Relaxed structures: P63/mmc AlTi4N3(0001) on Pm-3m MgAu(110)

13 cells of AlTi4N3(0001) on 7 of MgAu(110), with [5-4-10] along [1-1-2]; the film is strained by +3.9% and +0.9% in the plane and −1.4% along its normal. The learned potential PET-MAD placed the film on the substrate, for up to three pairs of terminations. DFT then relaxed up to 6 Å on each side of the interface, with the rest of the substrate held and the rest of the film rigid, and the same atoms of each slab alone.

The interface (13 Al, 35 Au, 35 Mg, 39 N and 52 Ti atoms), relaxed in r2SCAN+rVV10:
174
Lattice="-6.5066 4.6009 0 -9.7599 -9.2018 0 0 0 34.56" pbc="T T F"
Mg -13.014 -4.601 6.827
Mg -9.761 -4.601 6.827
Mg -6.507 -4.601 6.827
Mg -9.76 0 6.827
Mg -6.507 0 6.827
Mg -3.254 0 6.827
Mg 0 0 6.827
Au -11.386 -6.904 6.99
Au -8.133 -6.904 6.99
Au -11.386 -2.303 6.99
Au -8.133 -2.303 6.99
Au -4.88 -2.303 6.99
Au -8.133 2.298 6.99
Au -4.88 2.298 6.99
Mg -9.762 -6.901 9.186
Au -14.643 -4.602 9.183
Au -11.39 -4.602 9.183
Au -8.136 -4.602 9.183
Au -4.883 -4.602 9.183
Mg -13.015 -2.3 9.186
Mg -9.762 -2.3 9.186
Mg -6.508 -2.3 9.186
Mg -3.255 -2.3 9.186
Au -8.136 -0.001 9.183
Au -4.883 -0.001 9.183
Au -1.63 -0.001 9.183
Mg -6.508 2.301 9.186
Mg -3.255 2.301 9.186
Au -11.387 -6.901 11.478
Au -8.133 -6.901 11.478
Mg -13.013 -4.601 11.478
Mg -9.76 -4.601 11.478
Mg -6.507 -4.601 11.478
Au -11.387 -2.3 11.478
Au -8.133 -2.3 11.478
Au -4.88 -2.3 11.478
Mg -9.76 0 11.478
Mg -6.507 0 11.478
Mg -3.253 0 11.478
Mg 0 0 11.478
Au -8.133 2.3 11.478
Au -4.88 2.3 11.478
Au -4.889 -0.051 13.742
Au -1.658 0.002 13.731
Mg -9.785 -6.879 13.822
Au -14.674 -4.564 13.751
Au -11.394 -4.563 13.786
Au -8.11 -4.602 13.812
Mg -3.236 -2.336 13.833
Au -11.348 -0.052 13.794
Au -8.113 -0.075 13.767
Mg -6.522 2.291 13.805
Mg -3.285 2.317 13.795
Mg -13.016 -2.299 13.86
Mg -9.73 -2.331 13.88
Mg -6.467 -2.346 13.863
Mg -9.748 -4.695 16.034
Mg -6.42 -4.657 16.049
Mg -13.073 -4.648 15.999
Mg -9.672 0.013 16.048
Mg -0.087 0.04 15.99
Mg -6.485 0.069 16.028
Mg -3.306 0.076 16.001
Au -4.967 2.371 16.249
Au -8.172 -7.025 16.261
Au -11.505 -6.932 16.253
Au -11.339 -2.408 16.277
Au -8.016 -2.316 16.298
Au -4.791 -2.217 16.292
Au -8.127 2.422 16.266
Ti -13.205 -6.727 18.512
Ti -10.172 -6.384 18.532
Ti -14.941 -4.245 18.546
Ti -3.023 -2.799 18.524
Ti -1.721 0.024 18.544
Ti -6.501 2.139 18.512
Ti -7.207 -6.012 18.554
Ti -11.93 -3.892 18.56
Ti -8.968 -3.52 18.57
Ti -6.01 -3.152 18.552
Ti -10.762 -1.038 18.559
Ti -7.781 -0.674 18.562
Ti -4.764 -0.32 18.553
N -11.63 -7.43 19.628
N -8.624 -7.09 19.641
N -13.378 -4.97 19.622
N -10.386 -4.619 19.64
N -7.41 -4.247 19.641
N -4.427 -3.875 19.63
N -12.153 -2.129 19.639
N -9.176 -1.755 19.631
N -6.177 -1.393 19.619
N -3.158 -1.046 19.607
N -7.927 1.084 19.621
N -4.899 1.431 19.619
N -6.638 3.892 19.606
Ti -10.054 -8.154 20.822
Ti -11.81 -5.673 20.817
Ti -8.815 -5.312 20.832
Ti -5.825 -4.948 20.838
Ti -13.562 -3.196 20.827
Ti -10.568 -2.83 20.834
Ti -7.574 -2.466 20.833
Ti -4.574 -2.11 20.822
Ti -9.335 0.01 20.835
Ti -6.323 0.357 20.831
Ti -3.306 0.701 20.824
Ti -8.069 2.838 20.811
Ti -5.055 3.181 20.808
N -13.231 -6.725 22.06
N -10.226 -6.377 22.066
N -7.226 -6.022 22.07
N -14.98 -4.254 22.066
N -11.977 -3.902 22.069
N -8.978 -3.541 22.07
N -5.979 -3.179 22.066
N -10.736 -1.059 22.07
N -7.737 -0.698 22.067
N -4.73 -0.345 22.064
N -1.722 0.001 22.063
N -9.483 1.78 22.06
N -6.478 2.131 22.058
Ti -11.647 -7.435 23.285
Ti -8.644 -7.082 23.285
Ti -13.399 -4.958 23.285
Ti -10.396 -4.604 23.285
Ti -7.393 -4.25 23.285
Ti -4.389 -3.896 23.285
Ti -12.147 -2.127 23.285
Ti -9.144 -1.773 23.285
Ti -6.141 -1.419 23.285
Ti -3.138 -1.065 23.285
Ti -7.893 1.058 23.285
Ti -4.89 1.412 23.285
Ti -6.642 3.89 23.285
N -10.058 -8.145 24.465
N -11.809 -5.668 24.465
N -8.806 -5.314 24.465
N -5.803 -4.96 24.465
N -13.561 -3.19 24.465
N -10.558 -2.836 24.465
N -7.555 -2.482 24.465
N -4.552 -2.128 24.465
N -9.307 -0.005 24.465
N -6.304 0.349 24.465
N -3.301 0.703 24.465
N -8.056 2.826 24.465
N -5.053 3.18 24.465
Ti -13.224 -6.731 25.589
Ti -10.22 -6.378 25.589
Ti -7.217 -6.024 25.589
Ti -14.975 -4.254 25.589
Ti -11.972 -3.9 25.589
Ti -8.969 -3.546 25.589
Ti -5.966 -3.192 25.589
Ti -10.721 -1.069 25.589
Ti -7.718 -0.715 25.589
Ti -4.715 -0.361 25.589
Ti -1.712 -0.007 25.589
Ti -9.47 1.762 25.589
Ti -6.467 2.116 25.589
Al -11.608 -7.452 27.79
Al -8.605 -7.098 27.79
Al -13.359 -4.974 27.79
Al -10.356 -4.62 27.79
Al -7.353 -4.266 27.79
Al -4.35 -3.912 27.79
Al -12.108 -2.143 27.79
Al -9.105 -1.789 27.79
Al -6.102 -1.435 27.79
Al -3.099 -1.081 27.79
Al -7.854 1.042 27.79
Al -4.851 1.396 27.79
Al -6.603 3.874 27.79

The strained slab of P63/mmc AlTi4N3(0001) alone (13 Al, 39 N and 52 Ti atoms), relaxed in r2SCAN+rVV10:
104
Lattice="-6.5066 4.6009 0 -9.7599 -9.2018 0 0 0 22.4" pbc="T T F"
Ti -13.24 -6.729 6.574
Ti -10.237 -6.375 6.574
Ti -7.234 -6.021 6.574
Ti -14.992 -4.252 6.574
Ti -11.989 -3.898 6.574
Ti -8.986 -3.544 6.574
Ti -5.983 -3.19 6.574
Ti -10.738 -1.066 6.574
Ti -7.735 -0.712 6.574
Ti -4.732 -0.359 6.574
Ti -1.729 -0.005 6.574
Ti -9.487 1.765 6.574
Ti -6.484 2.119 6.574
N -11.652 -7.434 7.65
N -8.649 -7.08 7.65
N -13.404 -4.957 7.65
N -10.401 -4.603 7.65
N -7.398 -4.249 7.65
N -4.395 -3.895 7.65
N -12.153 -2.125 7.65
N -9.15 -1.771 7.65
N -6.147 -1.418 7.65
N -3.144 -1.064 7.65
N -7.899 1.06 7.65
N -4.896 1.414 7.65
N -6.647 3.891 7.65
Ti -10.064 -8.142 8.856
Ti -11.816 -5.664 8.856
Ti -8.813 -5.311 8.856
Ti -5.809 -4.957 8.856
Ti -13.567 -3.187 8.856
Ti -10.564 -2.833 8.856
Ti -7.561 -2.479 8.856
Ti -4.558 -2.125 8.856
Ti -9.313 -0.002 8.856
Ti -6.31 0.352 8.856
Ti -3.307 0.706 8.856
Ti -8.062 2.829 8.856
Ti -5.059 3.183 8.856
N -13.232 -6.725 10.1
N -10.229 -6.371 10.1
N -7.226 -6.017 10.1
N -14.983 -4.248 10.1
N -11.98 -3.894 10.1
N -8.977 -3.54 10.1
N -5.974 -3.186 10.1
N -10.729 -1.063 10.1
N -7.726 -0.709 10.1
N -4.723 -0.355 10.1
N -1.72 -0.001 10.1
N -9.478 1.769 10.1
N -6.475 2.123 10.1
Ti -11.644 -7.435 11.313
Ti -8.641 -7.081 11.313
Ti -13.396 -4.957 11.313
Ti -10.393 -4.604 11.313
Ti -7.39 -4.25 11.313
Ti -4.387 -3.896 11.313
Ti -12.145 -2.126 11.313
Ti -9.142 -1.772 11.313
Ti -6.139 -1.418 11.313
Ti -3.136 -1.065 11.313
Ti -7.891 1.059 11.313
Ti -4.887 1.413 11.313
Ti -6.639 3.89 11.313
N -10.055 -8.145 12.493
N -11.807 -5.667 12.493
N -8.804 -5.313 12.493
N -5.801 -4.959 12.493
N -13.559 -3.19 12.493
N -10.556 -2.836 12.493
N -7.553 -2.482 12.493
N -4.55 -2.128 12.493
N -9.304 -0.005 12.493
N -6.301 0.349 12.493
N -3.298 0.703 12.493
N -8.053 2.827 12.493
N -5.05 3.181 12.493
Ti -13.221 -6.731 13.618
Ti -10.218 -6.377 13.618
Ti -7.215 -6.023 13.618
Ti -14.973 -4.253 13.618
Ti -11.97 -3.9 13.618
Ti -8.967 -3.546 13.618
Ti -5.964 -3.192 13.618
Ti -10.718 -1.068 13.618
Ti -7.715 -0.714 13.618
Ti -4.712 -0.36 13.618
Ti -1.709 -0.007 13.618
Ti -9.467 1.763 13.618
Ti -6.464 2.117 13.618
Al -11.605 -7.451 15.819
Al -8.602 -7.097 15.819
Al -13.357 -4.974 15.819
Al -10.354 -4.62 15.819
Al -7.351 -4.266 15.819
Al -4.348 -3.912 15.819
Al -12.106 -2.142 15.819
Al -9.103 -1.788 15.819
Al -6.1 -1.435 15.819
Al -3.096 -1.081 15.819
Al -7.851 1.043 15.819
Al -4.848 1.397 15.819
Al -6.6 3.874 15.819

The interface (13 Al, 35 Au, 35 Mg, 39 N and 52 Ti atoms), relaxed in r2SCAN+rVV10:
174
Lattice="-6.5066 4.6009 0 -9.7599 -9.2018 0 0 0 34.56" pbc="T T F"
Mg -13.014 -4.601 6.902
Mg -9.761 -4.601 6.902
Mg -6.507 -4.601 6.902
Mg -9.76 0 6.902
Mg -6.507 0 6.902
Mg -3.254 0 6.902
Mg 0 0 6.902
Au -11.386 -6.904 7.065
Au -8.133 -6.904 7.065
Au -11.386 -2.303 7.065
Au -8.133 -2.303 7.065
Au -4.88 -2.303 7.065
Au -8.133 2.298 7.065
Au -4.88 2.298 7.065
Mg -9.762 -6.901 9.261
Au -14.643 -4.602 9.257
Au -11.39 -4.602 9.257
Au -8.136 -4.602 9.257
Au -4.883 -4.602 9.257
Mg -13.015 -2.3 9.261
Mg -9.762 -2.3 9.261
Mg -6.508 -2.3 9.261
Mg -3.255 -2.3 9.261
Au -8.136 -0.001 9.257
Au -4.883 -0.001 9.257
Au -1.63 -0.001 9.257
Mg -6.508 2.301 9.261
Mg -3.255 2.301 9.261
Au -11.387 -6.901 11.553
Au -8.133 -6.901 11.553
Mg -13.013 -4.601 11.553
Mg -9.76 -4.601 11.553
Mg -6.507 -4.601 11.553
Au -11.387 -2.3 11.553
Au -8.133 -2.3 11.553
Au -4.88 -2.3 11.553
Mg -9.76 0 11.553
Mg -6.507 0 11.553
Mg -3.253 0 11.553
Mg 0 0 11.553
Au -8.133 2.3 11.553
Au -4.88 2.3 11.553
Au -14.712 -4.583 13.837
Au -8.08 -4.605 13.832
Au -8.082 -0.05 13.789
Au -4.881 -0.053 13.771
Au -11.318 -0.048 13.815
Au -1.694 -0.021 13.779
Mg -9.804 -6.886 13.856
Au -11.39 -4.58 13.863
Mg -13.015 -2.321 13.884
Mg -9.698 -2.343 13.928
Mg -6.53 2.29 13.934
Mg -3.32 2.32 13.876
Mg -6.441 -2.354 13.965
Mg -3.228 -2.347 13.969
Mg -9.698 -4.678 16.047
Mg -13.098 -4.579 16.021
Mg -0.17 0.092 16.021
Mg -6.367 -4.771 16.067
Mg -9.612 -0.129 16.083
Mg -6.461 -0.002 16.072
Mg -3.343 0.103 16.055
Au -8.217 -6.995 16.293
Au -11.501 -6.812 16.252
Au -11.315 -2.468 16.334
Au -5.019 2.482 16.436
Au -7.925 -2.462 16.465
Au -4.758 -2.33 16.496
Au -8.165 2.411 16.489
Al -10.128 -6.637 18.431
Al -3.358 2.211 18.418
Al -7.234 -6.228 18.517
Al -14.854 -4.419 18.459
Al -11.809 -4.017 18.513
Al -6.034 -3.33 18.539
Al -10.83 -1.237 18.533
Al -7.828 -0.888 18.531
Al -4.774 -0.574 18.517
Al -1.703 -0.263 18.496
Al -9.56 1.543 18.511
Al -6.505 1.839 18.478
Al -8.921 -3.664 18.575
Ti -10.066 -8.351 20.65
Ti -11.825 -5.87 20.667
Ti -8.838 -5.506 20.684
Ti -5.851 -5.139 20.688
Ti -13.567 -3.385 20.683
Ti -10.575 -3.011 20.722
Ti -7.582 -2.657 20.731
Ti -4.585 -2.32 20.711
Ti -9.358 -0.191 20.686
Ti -6.343 0.152 20.676
Ti -3.324 0.502 20.655
Ti -8.086 2.618 20.693
Ti -5.072 2.973 20.666
N -11.666 -7.638 21.784
N -8.665 -7.28 21.794
N -13.419 -5.159 21.784
N -10.425 -4.798 21.801
N -7.43 -4.442 21.817
N -4.429 -4.09 21.818
N -12.177 -2.311 21.813
N -9.174 -1.952 21.826
N -6.168 -1.601 21.821
N -3.164 -1.254 21.803
N -7.928 0.859 21.809
N -4.915 1.213 21.791
N -6.661 3.691 21.786
Ti -10.263 -6.57 22.989
Ti -7.26 -6.213 23.001
Ti -15.014 -4.447 22.988
Ti -12.014 -4.097 22.999
Ti -9.013 -3.741 23.01
Ti -6.009 -3.381 23.01
Ti -10.765 -1.253 23.007
Ti -7.761 -0.896 23.005
Ti -4.754 -0.543 22.997
Ti -1.749 -0.193 22.988
Ti -9.511 1.577 23.003
Ti -6.506 1.929 22.992
Ti -3.504 2.281 22.984
N -10.097 -8.335 24.223
N -11.849 -5.858 24.223
N -8.846 -5.504 24.223
N -5.843 -5.15 24.223
N -13.601 -3.381 24.223
N -10.597 -3.027 24.223
N -7.594 -2.673 24.223
N -4.591 -2.319 24.223
N -9.346 -0.195 24.223
N -6.343 0.159 24.223
N -3.34 0.512 24.223
N -8.095 2.636 24.223
N -5.092 2.99 24.223
Ti -11.689 -7.623 25.444
Ti -8.686 -7.269 25.444
Ti -13.441 -5.145 25.444
Ti -10.438 -4.791 25.444
Ti -7.434 -4.437 25.444
Ti -4.431 -4.083 25.444
Ti -12.189 -2.314 25.444
Ti -9.186 -1.96 25.444
Ti -6.183 -1.606 25.444
Ti -3.18 -1.252 25.444
Ti -7.935 0.871 25.444
Ti -4.932 1.225 25.444
Ti -6.684 3.703 25.444
N -10.275 -6.56 26.649
N -7.272 -6.206 26.649
N -15.03 -4.437 26.649
N -12.027 -4.083 26.649
N -9.024 -3.729 26.649
N -6.021 -3.375 26.649
N -10.776 -1.252 26.649
N -7.773 -0.898 26.649
N -4.77 -0.544 26.649
N -1.767 -0.19 26.649
N -9.524 1.58 26.649
N -6.521 1.934 26.649
N -3.518 2.287 26.649
Ti -10.116 -8.334 27.732
Ti -11.867 -5.857 27.732
Ti -8.864 -5.503 27.732
Ti -5.861 -5.149 27.732
Ti -13.619 -3.379 27.732
Ti -10.616 -3.026 27.732
Ti -7.613 -2.671 27.732
Ti -4.61 -2.318 27.732
Ti -9.365 -0.194 27.732
Ti -6.362 0.16 27.732
Ti -3.359 0.514 27.732
Ti -8.113 2.637 27.732
Ti -5.11 2.991 27.732

The strained slab of P63/mmc AlTi4N3(0001) alone (13 Al, 39 N and 52 Ti atoms), relaxed in r2SCAN+rVV10:
104
Lattice="-6.5066 4.6009 0 -9.7599 -9.2018 0 0 0 22.4" pbc="T T F"
Al -10.226 -6.578 6.579
Al -7.223 -6.223 6.579
Al -14.982 -4.456 6.579
Al -11.978 -4.1 6.579
Al -8.975 -3.747 6.579
Al -5.972 -3.393 6.579
Al -10.727 -1.27 6.579
Al -7.724 -0.916 6.579
Al -4.721 -0.562 6.579
Al -1.718 -0.207 6.579
Al -9.476 1.562 6.579
Al -6.472 1.916 6.579
Al -3.47 2.27 6.579
Ti -10.081 -8.342 8.764
Ti -11.833 -5.864 8.764
Ti -8.829 -5.511 8.764
Ti -5.826 -5.157 8.765
Ti -13.585 -3.387 8.764
Ti -10.581 -3.033 8.765
Ti -7.578 -2.679 8.765
Ti -4.575 -2.325 8.764
Ti -9.33 -0.202 8.764
Ti -6.327 0.152 8.764
Ti -3.324 0.506 8.764
Ti -8.079 2.63 8.764
Ti -5.076 2.983 8.765
N -11.669 -7.629 9.898
N -8.666 -7.275 9.898
N -13.421 -5.151 9.897
N -10.418 -4.798 9.897
N -7.415 -4.444 9.897
N -4.411 -4.09 9.897
N -12.169 -2.32 9.897
N -9.166 -1.966 9.897
N -6.163 -1.612 9.897
N -3.16 -1.258 9.897
N -7.915 0.865 9.898
N -4.912 1.219 9.897
N -6.664 3.697 9.897
Ti -10.257 -6.567 11.094
Ti -7.254 -6.213 11.094
Ti -15.012 -4.444 11.094
Ti -12.008 -4.09 11.094
Ti -9.005 -3.736 11.094
Ti -6.002 -3.382 11.094
Ti -10.757 -1.258 11.094
Ti -7.754 -0.905 11.094
Ti -4.751 -0.551 11.094
Ti -1.748 -0.197 11.094
Ti -9.506 1.573 11.094
Ti -6.503 1.927 11.094
Ti -3.5 2.281 11.094
N -10.092 -8.335 12.309
N -11.844 -5.857 12.309
N -8.841 -5.503 12.309
N -5.838 -5.149 12.309
N -13.596 -3.38 12.309
N -10.593 -3.026 12.309
N -7.59 -2.672 12.309
N -4.587 -2.318 12.309
N -9.341 -0.195 12.309
N -6.338 0.159 12.309
N -3.335 0.513 12.309
N -8.09 2.637 12.309
N -5.087 2.991 12.309
Ti -11.684 -7.622 13.53
Ti -8.681 -7.268 13.53
Ti -13.436 -5.145 13.53
Ti -10.433 -4.791 13.53
Ti -7.43 -4.437 13.53
Ti -4.427 -4.083 13.53
Ti -12.184 -2.313 13.53
Ti -9.181 -1.959 13.53
Ti -6.178 -1.605 13.53
Ti -3.175 -1.252 13.53
Ti -7.93 0.872 13.53
Ti -4.927 1.226 13.53
Ti -6.679 3.703 13.53
N -10.27 -6.56 14.735
N -7.267 -6.206 14.735
N -15.025 -4.436 14.735
N -12.022 -4.082 14.735
N -9.019 -3.728 14.735
N -6.016 -3.374 14.735
N -10.771 -1.251 14.735
N -7.768 -0.897 14.735
N -4.765 -0.543 14.735
N -1.762 -0.189 14.735
N -9.52 1.58 14.735
N -6.517 1.934 14.735
N -3.514 2.288 14.735
Ti -10.111 -8.334 15.818
Ti -11.862 -5.856 15.818
Ti -8.859 -5.502 15.818
Ti -5.856 -5.148 15.818
Ti -13.614 -3.379 15.818
Ti -10.611 -3.025 15.818
Ti -7.608 -2.671 15.818
Ti -4.605 -2.317 15.818
Ti -9.36 -0.194 15.818
Ti -6.357 0.16 15.818
Ti -3.354 0.514 15.818
Ti -8.109 2.638 15.818
Ti -5.106 2.992 15.818
